Relaxed crystal structures

BaIrO4 (P-1), relaxed in r2SCAN:
{"group": "P-1", "cell": {"a": 5.677, "b": 6.207, "c": 6.347, "alpha": 102.33, "beta": 109.87, "gamma": 100.52}, "sites": [["Ba", "2i", 0.1447, 0.2479, 0.3365], ["Ir", "2i", 0.4966, 0.2516, 0.9962], ["O", "2i", 0.2091, 0.139, 0.7269], ["O", "2i", 0.3077, 0.9627, 0.0666], ["O", "2i", 0.3224, 0.6601, 0.685], ["O", "2i", 0.3229, 0.5075, 0.0783]]}

La2IrO4 (I4/mmm), relaxed in r2SCAN:
{"group": "I4/mmm", "cell": {"a": 4.008, "c": 13.002}, "sites": [["La", "4e", 0, 0, 0.347], ["Ir", "2a", 0, 0, 0], ["O", "4c", 0, 0.5, 0], ["O", "4d", 0, 0.5, 0.25]]}

IrRe2O6 (P42/mnm), relaxed in r2SCAN:
{"group": "P4_2/mnm", "cell": {"a": 4.778, "c": 8.56}, "sites": [["Ir", "2a", 0, 0, 0], ["Re", "4e", 0, 0, 0.3463], ["O", "4f", 0.2857, 0.2857, 0], ["O", "8j", 0.2948, 0.2948, 0.3268]]}

Ir2ReO6 (P42/mnm), relaxed in r2SCAN:
{"group": "P4_2/mnm", "cell": {"a": 4.533, "c": 9.449}, "sites": [["Re", "2a", 0, 0, 0], ["Ir", "4e", 0, 0, 0.3328], ["O", "4f", 0.303, 0.303, 0], ["O", "8j", 0.3105, 0.3105, 0.3389]]}

IrOs2O6 (Pnnm), relaxed in r2SCAN:
{"group": "Pnnm", "cell": {"a": 13.432, "b": 4.478, "c": 3.183}, "sites": [["Ir", "2a", 0, 0, 0], ["Os", "4g", 0.3338, 0.0019, 0], ["O", "4g", 0.1041, 0.3142, 0], ["O", "4g", 0.4343, 0.3084, 0], ["O", "4g", 0.2308, 0.6966, 0]]}

IrOs2O6 (Pbcn), relaxed in r2SCAN:
{"group": "Pbcn", "cell": {"a": 12.972, "b": 5.628, "c": 5.225}, "sites": [["Ir", "4c", 0, 0.1435, 0.25], ["Os", "8d", 0.1656, 0.3561, 0.7526], ["O", "8d", 0.0889, 0.3871, 0.425], ["O", "8d", 0.0797, 0.116, 0.918], ["O", "8d", 0.2555, 0.1184, 0.5855]]}
